Relaxed structures from a DFT study of a free-standing (111) film of 5 cation layers cut from polar orthorhombic (Pca21) Hf0.5Zr0.5O2; polar axis c, Hf and Zr in alternate planes, with 4 H2O taken up on each face and 1 × (H⁺ taken off on the positive face and H⁺ added on the negative face) per 45 Å² cell

They can include metastable forms, forms that only their symmetry keeps from distorting, and reference structures, such as a clean host or a free molecule. Many lattices were held, and may come from another functional. Learned potentials proposed many of the starting structures, and made any amorphous part.

A film (16 H, 10 Hf, 48 O and 10 Zr atoms), relaxed in r2SCAN+rVV10:
84
Lattice="7.1419 0 0 3.5415 6.3552 0 0 0 33.1" pbc="T T F"
H 2.961 5.123 6.999
H 4.883 1.766 7.185
O 3.401 4.392 7.447
H 2.298 3.361 7.523
H 7.836 3.246 7.588
H 5.841 4.919 7.585
O 5.7 1.835 7.693
O 8.652 2.746 7.786
H 5.876 2.847 7.77
H 0.592 0.519 7.904
O 6.358 4.266 8.067
O 0.977 0.177 8.721
O 8.703 5.744 8.979
O 3.664 2.563 9.307
Zr 3.429 4.733 9.547
Zr 1.846 1.759 9.848
Hf 5.253 1.279 9.858
O 6.924 2.514 9.981
Hf 7.177 4.616 9.962
O 3.348 0.281 10.491
O 9.031 3.763 10.653
O 5.125 4.592 10.711
O 6.487 0.032 11.03
O 4.655 2.031 11.801
O 1.609 1.464 11.891
O 7.227 4.64 12.172
Zr 3.471 0.465 12.636
Zr 5.339 3.722 12.669
Hf 8.803 3.377 12.824
Hf 7.157 0.257 12.898
O 3.346 4.5 12.943
O 6.953 2.304 13.424
O 5.418 5.791 13.581
O 5.178 0.181 13.708
O 2.851 2.051 13.986
O 8.186 4.079 14.734
O 5.147 3.454 14.806
O 7.238 0.293 15.154
Zr 7.012 2.474 15.547
Hf 5.211 5.371 15.735
Zr 8.91 5.726 15.681
O 3.351 0.163 15.875
Hf 3.585 2.279 15.856
O 3.365 4.311 16.387
O 5.429 1.449 16.535
O 1.585 2.206 16.632
O 6.423 4.07 16.912
O 4.591 6.07 17.684
O 8.722 5.48 17.791
O 3.653 2.318 18.088
Zr 3.442 4.489 18.538
Zr 1.775 1.384 18.568
Hf 5.22 1.052 18.718
O 6.91 2.167 18.796
Hf 7.131 4.276 18.784
O 6.892 6.324 19.27
O 8.969 3.443 19.461
O 5.173 4.18 19.59
O 9.948 6.098 19.916
O 1.581 1.119 20.686
O 4.541 1.751 20.654
O 7.29 4.406 21.078
Zr 3.38 0.13 21.381
Hf 8.738 3 21.602
Zr 5.344 3.436 21.606
O 3.234 4.198 21.753
Hf 3.54 6.332 21.776
O 6.867 2.062 22.138
O 5.339 5.479 22.248
O 8.662 6.312 22.733
O 2.706 1.598 22.865
H 5.134 0.758 23.278
H 3.391 2.088 23.368
H 8.483 4.831 23.61
O 4.815 3.043 23.69
O 8.51 3.849 23.675
H 1.359 0.304 24.014
H 4.254 3.773 23.982
O 0.405 0.154 24.122
H 7.831 3.492 24.293
H 7.215 0.979 24.552
H 5.889 2.764 24.616
O 6.738 2.519 25.175
H 6.527 2.658 26.101

A film (16 H, 10 Hf, 48 O and 10 Zr atoms), relaxed in r2SCAN+rVV10:
84
Lattice="7.1419 0 0 3.5415 6.3552 0 0 0 33.2" pbc="T T F"
H 3.708 4.198 6.981
O 3.139 4.709 7.56
H 5.84 5.128 7.774
O 5.885 1.975 7.927
H 5.354 2.79 7.87
H 8.835 3.588 7.876
H 0.552 0.407 8.02
H 6.807 2.376 7.989
H 8.873 5.707 8.036
O 8.167 3.154 8.446
O 5.711 4.587 8.556
O 0.708 0.428 8.972
O 8.622 5.831 8.968
O 3.701 2.607 9.339
Zr 3.577 4.773 9.671
Zr 1.887 1.864 10.001
Hf 5.274 1.369 10.051
Hf 7.162 4.57 10.097
O 6.813 2.608 10.482
O 3.4 0.292 10.582
O 9.134 3.815 10.819
O 5.101 4.68 10.977
O 9.916 6.351 11.161
O 4.549 2.088 11.927
O 1.611 1.443 12
O 7.269 4.667 12.293
Zr 3.476 0.45 12.752
Zr 5.388 3.708 12.827
Hf 7.165 0.234 13.016
Hf 8.832 3.379 12.957
O 3.351 4.512 13.152
O 6.965 2.298 13.542
O 5.444 5.776 13.714
O 5.183 0.219 13.837
O 2.831 2.035 14.124
O 5.162 3.438 14.938
O 8.173 4.088 14.854
O 7.257 0.293 15.263
Zr 7.028 2.464 15.674
Zr 8.927 5.724 15.798
Hf 5.225 5.365 15.862
O 3.363 0.157 16.013
Hf 3.596 2.268 15.979
O 3.377 4.307 16.504
O 5.448 1.438 16.659
O 1.597 2.21 16.76
O 6.428 4.06 17.039
O 4.597 6.069 17.803
O 8.735 5.471 17.909
O 3.669 2.313 18.208
Zr 1.791 1.379 18.692
Zr 3.455 4.483 18.657
Hf 5.235 1.044 18.837
O 6.924 2.161 18.921
Hf 7.146 4.269 18.905
O 6.906 6.317 19.389
O 8.986 3.436 19.584
O 5.186 4.178 19.712
O 9.959 6.09 20.037
O 1.594 1.111 20.807
O 4.554 1.745 20.774
O 7.304 4.399 21.198
Zr 3.393 0.122 21.5
Hf 8.752 2.993 21.723
Zr 5.358 3.429 21.725
O 3.247 4.192 21.877
Hf 3.553 6.324 21.897
O 6.88 2.055 22.257
O 5.353 5.472 22.37
O 8.675 6.305 22.855
O 2.72 1.592 22.984
H 5.147 0.751 23.399
H 3.406 2.081 23.487
H 8.495 4.824 23.731
O 4.828 3.036 23.809
O 8.521 3.842 23.795
H 1.372 0.297 24.133
H 4.266 3.767 24.1
O 0.417 0.147 24.24
H 7.842 3.484 24.413
H 7.228 0.972 24.67
H 5.9 2.757 24.735
O 6.75 2.512 25.293
H 6.54 2.65 26.219

A film (16 H, 10 Hf, 48 O and 10 Zr atoms), relaxed in r2SCAN+rVV10:
84
Lattice="7.1419 0 0 3.5415 6.3552 0 0 0 32.9" pbc="T T F"
H 2.965 5.129 7.012
H 4.89 1.777 7.187
H 2.312 3.366 7.528
O 3.409 4.399 7.456
H 7.851 3.244 7.587
H 5.857 4.926 7.587
O 5.709 1.843 7.693
O 8.667 2.746 7.785
H 5.887 2.854 7.772
H 0.608 0.517 7.907
O 6.372 4.272 8.07
O 0.989 0.18 8.727
O 8.714 5.751 8.984
O 3.675 2.57 9.312
Zr 3.44 4.74 9.557
Zr 1.857 1.765 9.848
Hf 5.265 1.286 9.861
O 6.936 2.52 9.982
Hf 7.188 4.622 9.965
O 3.36 0.288 10.495
O 9.041 3.769 10.656
O 5.137 4.598 10.716
O 6.499 0.039 11.034
O 4.669 2.036 11.804
O 1.621 1.471 11.893
O 7.239 4.646 12.176
Zr 3.483 0.471 12.638
Zr 5.351 3.727 12.674
Hf 8.815 3.383 12.828
Hf 7.17 0.264 12.901
O 3.358 4.507 12.946
O 6.967 2.31 13.43
O 5.431 5.797 13.584
O 5.191 0.189 13.711
O 2.865 2.058 13.989
O 8.2 4.086 14.739
O 5.161 3.46 14.81
O 7.253 0.3 15.158
Zr 7.027 2.481 15.555
Hf 5.225 5.378 15.738
Zr 8.925 5.734 15.683
O 3.365 0.169 15.877
Hf 3.598 2.284 15.858
O 3.38 4.318 16.389
O 5.443 1.457 16.539
O 1.601 2.216 16.638
O 6.435 4.076 16.916
O 4.609 6.079 17.689
O 8.737 5.492 17.793
O 3.668 2.32 18.092
Zr 3.459 4.494 18.534
Zr 1.793 1.391 18.578
Hf 5.236 1.059 18.722
O 6.929 2.169 18.802
Hf 7.142 4.283 18.789
O 6.913 6.327 19.281
O 8.987 3.462 19.466
O 5.179 4.179 19.589
O 9.961 6.089 19.929
O 1.622 1.156 20.691
O 4.558 1.758 20.664
O 7.289 4.4 21.069
Zr 3.407 0.142 21.391
Hf 8.736 3.008 21.6
Zr 5.353 3.443 21.618
O 3.247 4.164 21.834
Hf 3.532 6.333 21.788
O 6.87 2.034 22.11
O 5.344 5.521 22.18
O 8.661 6.232 22.741
O 2.732 1.634 22.919
H 5.112 0.452 23.536
H 3.347 2.148 23.461
H 8.364 4.78 23.53
O 8.214 3.809 23.678
O 5.239 3.385 23.777
H 7.257 3.681 23.847
O 0.462 0.104 24.12
H 1.291 0.614 24.055
H 4.776 4.174 24.089
H 6.955 0.63 24.641
H 5.337 2.235 24.657
O 5.45 1.293 25.079
H 4.939 1.248 25.888
